Relaxed structures from a DFT study of N on Cl's site in free-standing monolayer ZrNCl (β)

They can include metastable forms and reference structures, such as a clean host or a free molecule. Learned potentials proposed many of the starting structures, and made any amorphous part.

A slab (Cl53N55Zr54, charge -1, net moment 1 μB), relaxed in r2SCAN+rVV10:
162
Lattice="16.2167 9.3627 0 -16.2167 9.3627 0 0 0 22" pbc="T T F"
Cl 0 2.08 7.855
Cl -5.402 5.199 7.905
Cl -1.81 5.213 7.887
Cl 1.812 5.214 7.887
Cl 5.403 5.2 7.905
Cl -10.777 8.303 7.881
Cl -7.193 8.317 7.9
Cl -3.605 8.332 7.896
Cl 3.606 8.332 7.897
Cl 7.193 8.317 7.9
Cl 10.777 8.302 7.881
Cl 0.001 8.362 7.881
Cl -12.597 11.445 7.887
Cl -9 11.44 7.897
Cl -5.405 11.443 7.902
Cl 5.406 11.443 7.902
Cl 9.001 11.44 7.897
Cl 12.598 11.445 7.887
Cl -1.804 11.458 7.9
Cl 1.806 11.458 7.9
Cl -7.219 14.554 7.9
Cl -3.611 14.557 7.897
Cl 0.001 14.567 7.904
Cl 3.612 14.558 7.897
Cl 7.219 14.554 7.9
Cl -1.808 17.67 7.886
Cl 1.809 17.67 7.887
Zr -3.58 4.148 9.731
Zr 3.581 4.148 9.73
Zr -7.194 4.155 9.714
Zr 0.001 4.175 9.676
Zr 7.195 4.155 9.715
Zr -12.601 7.276 9.699
Zr -8.997 7.275 9.709
Zr -5.393 7.274 9.714
Zr -1.802 7.296 9.698
Zr 1.803 7.296 9.699
Zr 5.395 7.274 9.714
Zr 8.998 7.275 9.709
Zr 12.602 7.275 9.699
Zr -14.404 10.397 9.677
Zr -10.8 10.396 9.699
Zr -7.201 10.397 9.714
Zr -3.602 10.411 9.714
Zr 0.001 10.416 9.709
Zr 3.603 10.411 9.714
Zr 7.202 10.398 9.714
Zr 10.8 10.396 9.699
Zr 14.404 10.395 9.676
Zr -5.413 13.521 9.714
Zr -1.8 13.538 9.714
Zr 1.801 13.538 9.714
Zr 5.414 13.522 9.714
Zr 0 16.671 9.73
N 0 0.028 10.146
N -1.775 3.105 10.147
N 1.777 3.106 10.146
N 0.001 6.291 10.124
N -12.571 9.339 10.124
N 12.571 9.338 10.124
N -5.397 3.115 10.159
N 5.398 3.116 10.159
N -10.796 6.234 10.159
N -7.197 6.236 10.163
N -3.594 6.238 10.159
N 3.597 6.238 10.159
N 7.198 6.236 10.164
N 10.797 6.233 10.159
N -8.995 9.354 10.159
N -5.398 9.359 10.166
N -1.801 9.379 10.159
N 1.802 9.379 10.159
N 5.399 9.36 10.166
N 8.996 9.354 10.159
N -7.213 12.479 10.166
N -3.604 12.491 10.166
N 0.001 12.495 10.163
N 3.605 12.491 10.166
N 7.214 12.479 10.166
N -1.802 15.613 10.159
N 1.803 15.614 10.16
N 0.002 4.244 11.797
N -14.346 10.363 11.798
N 14.346 10.36 11.798
N -7.196 4.156 11.881
N -3.591 4.154 11.882
N 3.592 4.154 11.882
N 7.198 4.156 11.881
N -9 7.277 11.878
N -5.396 7.275 11.881
N -1.807 7.296 11.87
N 1.809 7.296 11.87
N 5.398 7.276 11.881
N 9.001 7.277 11.878
N -10.796 10.401 11.87
N -7.201 10.399 11.882
N -3.603 10.41 11.882
N 0.001 10.413 11.878
N 3.604 10.41 11.882
N 7.202 10.4 11.882
N 10.797 10.4 11.87
N -5.411 13.52 11.882
N -1.801 13.534 11.881
N 1.802 13.535 11.881
N 5.412 13.521 11.882
N -3.613 16.632 11.87
N 3.613 16.633 11.87
N 0 16.658 11.882
Zr -5.378 3.119 12.327
Zr 5.38 3.119 12.327
Zr -10.806 6.24 12.329
Zr -7.196 6.236 12.331
Zr -3.588 6.219 12.327
Zr 3.59 6.221 12.327
Zr 7.198 6.236 12.331
Zr 10.807 6.24 12.329
Zr 0.001 6.259 12.303
Zr -12.6 9.355 12.305
Zr -9.005 9.359 12.329
Zr -5.398 9.357 12.332
Zr -1.8 9.368 12.329
Zr 1.802 9.368 12.329
Zr 5.4 9.357 12.332
Zr 9.006 9.36 12.328
Zr 12.6 9.354 12.304
Zr -7.215 12.48 12.332
Zr -3.602 12.492 12.332
Zr 0.001 12.496 12.331
Zr 3.603 12.493 12.332
Zr 7.217 12.481 12.332
Zr -1.79 15.627 12.327
Zr 1.791 15.628 12.327
Zr -0.001 0.117 12.368
Zr -1.694 3.059 12.364
Zr 1.699 3.063 12.367
N 0.006 2.076 13.379
Cl -9.002 5.197 14.142
Cl -5.396 5.197 14.145
Cl -1.767 5.185 14.135
Cl 1.77 5.188 14.137
Cl 5.398 5.197 14.145
Cl 9.003 5.197 14.142
Cl -10.799 8.316 14.137
Cl -7.2 8.318 14.142
Cl -3.596 8.322 14.142
Cl 0.001 8.336 14.137
Cl 3.598 8.322 14.142
Cl 7.201 8.318 14.142
Cl 10.8 8.315 14.137
Cl -14.41 8.356 14.136
Cl 14.41 8.356 14.137
Cl -12.64 11.421 14.136
Cl -9.012 11.438 14.142
Cl -5.405 11.443 14.144
Cl 5.406 11.443 14.143
Cl 9.014 11.438 14.142
Cl 12.644 11.421 14.135
Cl -1.801 11.451 14.142
Cl 1.803 11.451 14.142
Cl -3.606 14.569 14.142
Cl 0 14.573 14.145
Cl 3.608 14.569 14.142

A slab (Cl53N55Zr54, charge -1, net moment 1 μB), relaxed in HSE06:
162
Lattice="16.2183 9.3637 0 -16.2183 9.3637 0 0 0 22" pbc="T T F"
Cl 0.001 2.083 7.87
Cl -5.405 5.201 7.921
Cl -1.81 5.215 7.903
Cl 1.812 5.215 7.903
Cl 5.404 5.201 7.92
Cl -10.776 8.303 7.897
Cl -7.194 8.319 7.917
Cl -3.605 8.333 7.913
Cl 3.606 8.333 7.913
Cl 7.193 8.319 7.916
Cl 10.774 8.301 7.897
Cl 0 8.365 7.896
Cl -12.599 11.447 7.905
Cl -9.001 11.441 7.913
Cl -5.406 11.444 7.918
Cl 5.406 11.445 7.918
Cl 9 11.441 7.913
Cl 12.598 11.446 7.903
Cl -1.805 11.459 7.916
Cl 1.806 11.459 7.916
Cl -7.22 14.555 7.916
Cl -3.612 14.559 7.913
Cl 0 14.567 7.921
Cl 3.612 14.559 7.913
Cl 7.219 14.556 7.917
Cl -1.809 17.672 7.903
Cl 1.809 17.674 7.904
Zr -3.582 4.148 9.744
Zr 3.582 4.149 9.742
Zr -7.196 4.156 9.727
Zr 0 4.176 9.688
Zr 7.195 4.156 9.727
Zr -12.603 7.277 9.712
Zr -8.999 7.277 9.722
Zr -5.395 7.275 9.727
Zr -1.802 7.297 9.711
Zr 1.803 7.297 9.711
Zr 5.395 7.275 9.726
Zr 8.999 7.276 9.721
Zr 12.602 7.276 9.711
Zr -14.406 10.399 9.69
Zr -10.801 10.398 9.712
Zr -7.202 10.399 9.727
Zr -3.603 10.412 9.726
Zr 0 10.417 9.721
Zr 3.603 10.412 9.726
Zr 7.202 10.399 9.726
Zr 10.8 10.397 9.711
Zr 14.405 10.397 9.69
Zr -5.414 13.522 9.726
Zr -1.801 13.539 9.727
Zr 1.801 13.539 9.727
Zr 5.413 13.523 9.727
Zr 0 16.673 9.743
N 0.001 6.292 10.127
N -12.572 9.34 10.13
N 12.57 9.338 10.127
N 0 0.029 10.151
N -1.777 3.107 10.152
N 1.776 3.108 10.151
N 5.398 3.117 10.164
N -10.798 6.235 10.164
N -7.199 6.237 10.168
N -3.596 6.24 10.163
N 3.597 6.239 10.164
N 7.199 6.237 10.168
N 10.797 6.234 10.163
N -8.996 9.356 10.164
N -5.399 9.361 10.17
N -1.802 9.38 10.163
N 1.802 9.38 10.164
N 5.399 9.361 10.17
N 8.995 9.355 10.164
N -7.215 12.48 10.17
N -3.605 12.492 10.17
N 0 12.496 10.168
N 3.605 12.492 10.17
N 7.214 12.481 10.17
N 10.819 12.479 10.164
N -1.804 15.614 10.164
N 1.803 15.615 10.164
N 0 4.245 11.794
N -14.347 10.364 11.795
N 14.345 10.362 11.794
N -7.199 4.157 11.876
N -3.597 4.158 11.876
N 3.594 4.157 11.877
N 7.198 4.157 11.876
N -9.002 7.278 11.873
N -5.398 7.277 11.876
N -1.807 7.297 11.865
N 1.809 7.297 11.865
N 5.398 7.278 11.876
N 9.001 7.278 11.873
N -10.797 10.403 11.865
N -7.202 10.401 11.877
N -3.604 10.411 11.877
N 0 10.414 11.873
N 3.604 10.411 11.877
N 7.202 10.401 11.877
N 10.797 10.401 11.865
N -5.413 13.522 11.877
N -1.801 13.535 11.876
N 1.801 13.535 11.876
N 5.412 13.522 11.877
N -3.614 16.634 11.865
N 3.613 16.635 11.865
N 0 16.656 11.877
Zr -5.381 3.12 12.314
Zr -1.697 3.062 12.349
Zr 1.7 3.065 12.35
Zr 5.38 3.12 12.314
Zr -10.808 6.241 12.316
Zr -7.198 6.237 12.318
Zr -3.59 6.221 12.314
Zr 3.591 6.222 12.314
Zr 7.198 6.237 12.318
Zr 10.807 6.241 12.316
Zr 0.001 6.259 12.29
Zr -12.602 9.357 12.291
Zr -9.007 9.361 12.316
Zr -5.399 9.358 12.319
Zr -1.801 9.368 12.316
Zr 1.802 9.368 12.316
Zr 5.399 9.359 12.32
Zr 9.006 9.361 12.316
Zr 12.6 9.356 12.29
Zr -7.217 12.482 12.32
Zr -3.603 12.493 12.319
Zr 0 12.496 12.318
Zr 3.603 12.493 12.319
Zr 7.216 12.482 12.32
Zr -1.791 15.628 12.314
Zr 1.791 15.629 12.314
Zr 0 0.117 12.352
N 0.004 2.076 13.352
Cl -9.003 5.198 14.126
Cl -5.4 5.199 14.13
Cl -1.769 5.185 14.119
Cl 1.769 5.187 14.121
Cl 5.398 5.198 14.129
Cl 9.003 5.198 14.126
Cl -10.799 8.316 14.12
Cl -7.201 8.32 14.126
Cl -3.597 8.324 14.126
Cl 0.001 8.336 14.12
Cl 3.598 8.324 14.126
Cl 7.201 8.319 14.126
Cl 10.799 8.315 14.12
Cl -14.412 8.358 14.119
Cl 14.411 8.358 14.12
Cl -12.642 11.423 14.119
Cl -9.012 11.44 14.126
Cl -5.406 11.444 14.127
Cl 5.406 11.444 14.127
Cl 9.012 11.439 14.126
Cl 12.643 11.423 14.119
Cl -1.802 11.452 14.126
Cl 1.802 11.451 14.126
Cl -3.608 14.569 14.126
Cl 0 14.572 14.128
Cl 3.608 14.57 14.126

A slab (Cl53N55Zr54, charge -2), relaxed in r2SCAN+rVV10:
162
Lattice="16.2167 9.3627 0 -16.2167 9.3627 0 0 0 22" pbc="T T F"
Cl 0 2.081 7.847
Cl -5.398 5.198 7.894
Cl -1.808 5.215 7.884
Cl 1.808 5.216 7.884
Cl 5.398 5.198 7.894
Cl -10.761 8.294 7.86
Cl -7.184 8.315 7.883
Cl -3.603 8.338 7.88
Cl 3.604 8.338 7.88
Cl 7.185 8.315 7.883
Cl 10.762 8.294 7.86
Cl 0 8.381 7.86
Cl -12.598 11.442 7.884
Cl -8.996 11.436 7.88
Cl -5.405 11.444 7.885
Cl 5.406 11.444 7.885
Cl 8.997 11.436 7.88
Cl 12.599 11.442 7.884
Cl -1.806 11.468 7.883
Cl 1.807 11.468 7.883
Cl -7.226 14.549 7.883
Cl 7.226 14.549 7.883
Cl -3.616 14.558 7.88
Cl 0 14.574 7.894
Cl 3.617 14.558 7.88
Cl -1.811 17.674 7.884
Cl 1.811 17.674 7.884
Zr -3.567 4.141 9.747
Zr 3.567 4.141 9.747
Zr -7.186 4.151 9.709
Zr 0 4.178 9.692
Zr 7.187 4.151 9.709
Zr -12.594 7.274 9.693
Zr -8.99 7.272 9.702
Zr -5.386 7.27 9.709
Zr -1.8 7.304 9.693
Zr 1.801 7.304 9.693
Zr 5.386 7.27 9.709
Zr 8.99 7.272 9.702
Zr 12.594 7.274 9.693
Zr -14.401 10.396 9.692
Zr -10.793 10.392 9.693
Zr -7.197 10.395 9.707
Zr -3.601 10.416 9.707
Zr 0 10.426 9.702
Zr 3.601 10.417 9.707
Zr 7.198 10.395 9.707
Zr 10.794 10.392 9.693
Zr 14.402 10.396 9.691
Zr -5.418 13.521 9.707
Zr -1.8 13.548 9.709
Zr 1.801 13.548 9.709
Zr 5.418 13.521 9.707
Zr 0 16.688 9.747
N -10.785 6.229 10.148
N -3.589 6.242 10.15
N 3.59 6.242 10.15
N 10.786 6.228 10.148
N 0 6.32 10.111
N -12.546 9.325 10.111
N -8.984 9.348 10.148
N 8.984 9.348 10.148
N 12.546 9.325 10.111
N -1.801 9.393 10.148
N 1.801 9.393 10.148
N -10.819 12.473 10.15
N 10.819 12.473 10.15
N -1.808 15.618 10.15
N 1.808 15.618 10.15
N 0 0.048 10.153
N -1.761 3.098 10.153
N 1.762 3.098 10.153
N -7.19 6.233 10.153
N 7.191 6.233 10.153
N -5.393 9.359 10.155
N 5.394 9.359 10.156
N -7.217 12.476 10.155
N -3.606 12.497 10.155
N 0 12.504 10.153
N 3.606 12.497 10.156
N 7.217 12.476 10.155
N 0 4.306 11.8
N -14.29 10.332 11.801
N 14.291 10.332 11.801
N -7.198 4.156 11.875
N -3.611 4.166 11.878
N 3.612 4.166 11.878
N 7.199 4.156 11.876
N -8.993 7.274 11.872
N -5.396 7.278 11.875
N -1.815 7.314 11.866
N 1.816 7.314 11.866
N 5.396 7.278 11.876
N 8.994 7.274 11.871
N -10.777 10.4 11.866
N -7.195 10.399 11.876
N -3.605 10.416 11.876
N 0 10.422 11.872
N 3.606 10.416 11.876
N 7.196 10.399 11.876
N 10.777 10.4 11.865
N -5.415 13.517 11.876
N -1.802 13.536 11.875
N 1.802 13.536 11.876
N 5.416 13.517 11.876
N -3.624 16.618 11.865
N 0 16.638 11.878
N 3.624 16.618 11.866
Zr -5.37 3.122 12.321
Zr 5.371 3.122 12.321
Zr -10.801 6.237 12.321
Zr -7.191 6.233 12.322
Zr -3.586 6.212 12.321
Zr 3.586 6.212 12.321
Zr 7.192 6.233 12.322
Zr 10.802 6.237 12.321
Zr 0 6.282 12.301
Zr -12.578 9.344 12.301
Zr 12.579 9.344 12.3
Zr -8.999 9.358 12.321
Zr -5.394 9.356 12.324
Zr -1.802 9.375 12.321
Zr 1.802 9.375 12.321
Zr 5.395 9.356 12.324
Zr 9 9.358 12.321
Zr -7.219 12.479 12.324
Zr -3.602 12.497 12.324
Zr 0 12.503 12.322
Zr 3.603 12.498 12.324
Zr 7.22 12.479 12.324
Zr -1.784 15.636 12.321
Zr 1.785 15.636 12.321
Zr 0 0.205 12.402
Zr -1.624 3.019 12.403
Zr 1.623 3.018 12.404
N 0.001 2.082 13.29
Cl -9 5.195 14.144
Cl -1.775 5.199 14.142
Cl 1.775 5.198 14.142
Cl -14.404 8.348 14.142
Cl -10.781 8.306 14.145
Cl -7.196 8.319 14.144
Cl -3.601 8.333 14.146
Cl 3.601 8.334 14.146
Cl 7.197 8.319 14.144
Cl 10.781 8.306 14.145
Cl 14.405 8.348 14.142
Cl 0 8.359 14.145
Cl -12.629 11.422 14.142
Cl -9.002 11.436 14.146
Cl -5.405 11.444 14.144
Cl 5.406 11.444 14.144
Cl 9.002 11.437 14.146
Cl 12.63 11.423 14.142
Cl -1.804 11.457 14.144
Cl 1.804 11.457 14.144
Cl -7.216 14.557 14.143
Cl -3.613 14.562 14.146
Cl 3.614 14.563 14.146
Cl -5.407 5.203 14.152
Cl 5.408 5.203 14.153
Cl 0 14.564 14.152

A slab (Cl53N55Zr54, charge -2), relaxed in HSE06:
162
Lattice="16.2183 9.3637 0 -16.2183 9.3637 0 0 0 22" pbc="T T F"
Cl 0 2.081 7.859
Cl -5.4 5.199 7.91
Cl -1.808 5.217 7.9
Cl 1.808 5.217 7.9
Cl 5.4 5.199 7.91
Cl -10.759 8.292 7.874
Cl -7.184 8.315 7.899
Cl -3.604 8.34 7.895
Cl 3.604 8.339 7.896
Cl 7.184 8.315 7.899
Cl 10.758 8.292 7.874
Cl 0 8.385 7.874
Cl -12.599 11.442 7.9
Cl -8.997 11.436 7.895
Cl -5.406 11.445 7.901
Cl 5.406 11.444 7.901
Cl 8.996 11.436 7.895
Cl 12.598 11.443 7.9
Cl -1.807 11.469 7.899
Cl 1.807 11.469 7.899
Cl -7.227 14.549 7.899
Cl 7.227 14.549 7.899
Cl -3.618 14.558 7.895
Cl 0 14.573 7.91
Cl 3.618 14.558 7.895
Cl -1.812 17.674 7.9
Cl 1.812 17.675 7.9
Zr -7.188 4.151 9.722
Zr 0 4.177 9.704
Zr 7.187 4.151 9.723
Zr -12.594 7.274 9.707
Zr -8.991 7.272 9.715
Zr -5.386 7.27 9.722
Zr -1.8 7.305 9.707
Zr 1.8 7.305 9.707
Zr 5.386 7.271 9.723
Zr 8.991 7.272 9.715
Zr 12.594 7.274 9.707
Zr -14.403 10.396 9.705
Zr -10.794 10.392 9.707
Zr -7.198 10.395 9.72
Zr -3.601 10.417 9.72
Zr 0 10.427 9.716
Zr 3.601 10.417 9.721
Zr 7.198 10.395 9.721
Zr 10.794 10.391 9.707
Zr 14.403 10.397 9.705
Zr -5.419 13.521 9.721
Zr -1.801 13.549 9.722
Zr 1.801 13.549 9.723
Zr 5.418 13.521 9.721
Zr -3.568 4.141 9.762
Zr 3.568 4.141 9.761
Zr 0 16.689 9.762
N 0 6.323 10.115
N -12.545 9.324 10.116
N 12.545 9.323 10.116
N 0 0.048 10.159
N -1.761 3.098 10.159
N 1.761 3.098 10.159
N -10.786 6.228 10.153
N -7.192 6.233 10.159
N -3.59 6.243 10.155
N 3.59 6.243 10.155
N 7.192 6.233 10.159
N 10.786 6.228 10.153
N -8.984 9.348 10.153
N 8.984 9.348 10.153
N -5.394 9.36 10.161
N -1.802 9.394 10.153
N 1.802 9.394 10.154
N 5.394 9.36 10.161
N -10.82 12.473 10.155
N -7.218 12.476 10.161
N -3.607 12.497 10.161
N 0 12.504 10.159
N 3.607 12.497 10.161
N 7.217 12.477 10.161
N 10.819 12.472 10.155
N -1.81 15.618 10.155
N 1.809 15.619 10.155
N 0 4.309 11.798
N -14.289 10.332 11.798
N 14.289 10.331 11.798
N -7.2 4.156 11.872
N -3.619 4.17 11.874
N 3.617 4.169 11.874
N 7.199 4.156 11.872
N -8.995 7.274 11.868
N -5.397 7.278 11.872
N -1.815 7.315 11.863
N 1.816 7.315 11.863
N 5.397 7.278 11.872
N 8.995 7.274 11.868
N -10.777 10.4 11.863
N -7.196 10.399 11.872
N -3.606 10.417 11.872
N 0 10.422 11.869
N 3.606 10.417 11.872
N 7.196 10.399 11.872
N 10.777 10.4 11.863
N -5.416 13.517 11.872
N -1.802 13.536 11.872
N 1.802 13.536 11.872
N 5.416 13.518 11.872
N -3.625 16.619 11.863
N 0 16.63 11.874
N 3.625 16.619 11.863
Zr -5.372 3.122 12.31
Zr 5.372 3.122 12.31
Zr -10.803 6.237 12.31
Zr -7.192 6.233 12.311
Zr -3.588 6.213 12.309
Zr 3.588 6.213 12.309
Zr 7.192 6.233 12.311
Zr 10.803 6.237 12.31
Zr 0 6.282 12.288
Zr -12.58 9.344 12.289
Zr 12.58 9.344 12.289
Zr -9 9.358 12.31
Zr -5.395 9.356 12.313
Zr -1.802 9.375 12.31
Zr 1.802 9.375 12.31
Zr 5.395 9.357 12.313
Zr 9 9.358 12.31
Zr -7.22 12.479 12.313
Zr -3.603 12.498 12.313
Zr 0 12.503 12.312
Zr 3.603 12.498 12.313
Zr 7.22 12.479 12.313
Zr -1.785 15.635 12.31
Zr 1.784 15.636 12.31
Zr 0 0.212 12.393
Zr -1.62 3.016 12.393
Zr 1.62 3.017 12.39
N -0.001 2.081 13.258
Cl -5.411 5.205 14.14
Cl -1.777 5.197 14.13
Cl 1.777 5.197 14.13
Cl 5.411 5.205 14.14
Cl -14.408 8.348 14.13
Cl -10.781 8.305 14.132
Cl -7.197 8.32 14.13
Cl -3.602 8.335 14.133
Cl 3.602 8.335 14.133
Cl 7.196 8.319 14.13
Cl 10.78 8.305 14.132
Cl 14.407 8.347 14.13
Cl 0 8.359 14.132
Cl -12.63 11.424 14.13
Cl -9 11.437 14.133
Cl -5.406 11.444 14.131
Cl 5.406 11.445 14.131
Cl 9 11.437 14.133
Cl 12.63 11.425 14.13
Cl -1.805 11.456 14.13
Cl 1.804 11.456 14.13
Cl -7.217 14.557 14.13
Cl -3.616 14.561 14.133
Cl 0 14.56 14.141
Cl 3.615 14.561 14.133
Cl 7.217 14.558 14.13

A slab (Cl53N55Zr54, charge +2), relaxed in HSE06:
162
Lattice="16.2183 9.3637 0 -16.2183 9.3637 0 0 0 22" pbc="T T F"
Cl -3.56 2.073 7.929
Cl -0.034 2.101 7.859
Cl 3.613 2.089 7.853
Cl -9.036 5.236 7.904
Cl -5.403 5.2 7.898
Cl -1.774 5.168 7.929
Cl 5.393 5.173 7.913
Cl -7.25 8.329 7.904
Cl -3.605 8.305 7.895
Cl 0.009 8.284 7.906
Cl 3.602 8.311 7.894
Cl 7.22 8.322 7.889
Cl 10.85 8.336 7.906
Cl -9.054 11.435 7.922
Cl -5.421 11.436 7.891
Cl -1.795 11.435 7.889
Cl 1.805 11.448 7.894
Cl 5.406 11.462 7.891
Cl 9.026 11.454 7.895
Cl -7.209 14.561 7.894
Cl -3.594 14.573 7.894
Cl 0.019 14.592 7.913
Cl 3.59 14.609 7.922
Cl 1.8 17.676 7.853
Cl 1.805 5.117 7.957
Cl -10.925 8.388 7.97
Cl -1.727 17.727 7.957
Zr 1.777 1.055 9.442
Zr -1.786 1.034 9.748
Zr -7.212 4.169 9.68
Zr -3.612 4.166 9.682
Zr 0.014 4.151 9.748
Zr 3.631 4.172 9.716
Zr -12.638 7.307 9.744
Zr -9.022 7.29 9.702
Zr -5.414 7.283 9.68
Zr -1.801 7.274 9.689
Zr 1.808 7.286 9.698
Zr 5.422 7.297 9.671
Zr 9.018 7.285 9.677
Zr -10.844 10.413 9.744
Zr -7.22 10.403 9.683
Zr -3.61 10.391 9.67
Zr 0.002 10.397 9.677
Zr 3.61 10.407 9.673
Zr 7.217 10.416 9.67
Zr 10.82 10.408 9.689
Zr -8.999 13.525 9.686
Zr -5.405 13.519 9.673
Zr -1.807 13.505 9.671
Zr 1.808 13.516 9.686
Zr 5.401 13.536 9.683
Zr -3.604 16.64 9.698
Zr 0.004 16.618 9.716
N -5.402 3.125 10.14
N -7.22 6.25 10.14
N -3.606 6.237 10.14
N 7.215 6.239 10.132
N 3.616 6.254 10.138
N -5.418 9.358 10.129
N -1.801 9.351 10.131
N 1.807 9.362 10.134
N 5.415 9.376 10.122
N 9.022 9.369 10.131
N -7.212 12.481 10.134
N -3.61 12.471 10.122
N 0.007 12.481 10.132
N 3.605 12.491 10.134
N 7.207 12.498 10.129
N -5.402 15.603 10.134
N -1.806 15.59 10.138
N 1.825 3.005 10.241
N -1.786 3.112 10.178
N 0.008 6.215 10.167
N -10.84 6.266 10.158
N -16.106 9.403 10.241
N -9.045 9.376 10.158
N 12.642 9.37 10.167
N -10.818 12.467 10.171
N 1.815 15.62 10.171
N -12.799 9.471 10.281
N -7.206 4.165 11.833
N -3.606 4.163 11.837
N -5.407 7.279 11.833
N -1.804 7.278 11.844
N 1.807 7.291 11.848
N 5.431 7.31 11.826
N 9.015 7.287 11.829
N -7.212 10.399 11.835
N -3.609 10.39 11.823
N -0.001 10.398 11.829
N 3.61 10.409 11.826
N 7.218 10.416 11.823
N 10.815 10.408 11.844
N -9.004 13.526 11.84
N -5.407 13.518 11.826
N -1.813 13.49 11.826
N 1.804 13.52 11.84
N 5.409 13.531 11.835
N -3.608 16.638 11.848
N 0.008 4.164 11.914
N 3.679 4.241 11.86
N -12.598 7.319 11.884
N -9.012 7.284 11.85
N -10.835 10.372 11.884
N 14.418 10.396 11.914
N -0.031 16.543 11.86
Zr -1.853 3.151 12.283
Zr -7.205 6.241 12.292
Zr -3.614 6.254 12.292
Zr -0.008 6.282 12.317
Zr 3.648 6.317 12.299
Zr 7.223 6.254 12.286
Zr -8.991 9.357 12.306
Zr -5.408 9.359 12.283
Zr -1.807 9.366 12.284
Zr 1.807 9.377 12.286
Zr 5.421 9.387 12.279
Zr 9.006 9.367 12.284
Zr 12.576 9.351 12.317
Zr -10.772 12.505 12.322
Zr -7.197 12.482 12.287
Zr -3.617 12.46 12.279
Zr -0.003 12.466 12.286
Zr 3.612 12.477 12.288
Zr 7.212 12.489 12.283
Zr 10.797 12.488 12.292
Zr -1.844 15.531 12.299
Zr -5.415 15.595 12.286
Zr 1.805 15.561 12.322
Zr 5.422 15.593 12.306
N 1.561 1.179 12.417
Zr 1.883 3.345 12.375
Zr -12.56 9.332 12.389
Zr -0.153 18.546 12.375
N 0.74 1.654 13.218
Cl -3.575 2.091 14.098
Cl 3.661 2.128 14.13
Cl -9.006 5.2 14.082
Cl -5.401 5.199 14.076
Cl -1.796 5.172 14.098
Cl 5.437 5.232 14.092
Cl 1.823 5.271 14.147
Cl -10.807 8.321 14.12
Cl -7.204 8.321 14.082
Cl -3.606 8.317 14.074
Cl -0.003 8.332 14.084
Cl 3.623 8.349 14.079
Cl 7.218 8.336 14.07
Cl 10.803 8.322 14.084
Cl -9.003 11.445 14.085
Cl -5.408 11.435 14.071
Cl -1.808 11.429 14.07
Cl 1.806 11.44 14.072
Cl 9.014 11.449 14.074
Cl 5.413 11.451 14.071
Cl -3.617 14.536 14.079
Cl -0.011 14.524 14.092
Cl -7.202 14.565 14.072
Cl 3.608 14.559 14.085
Cl -1.851 17.634 14.146
Cl 1.79 17.614 14.13
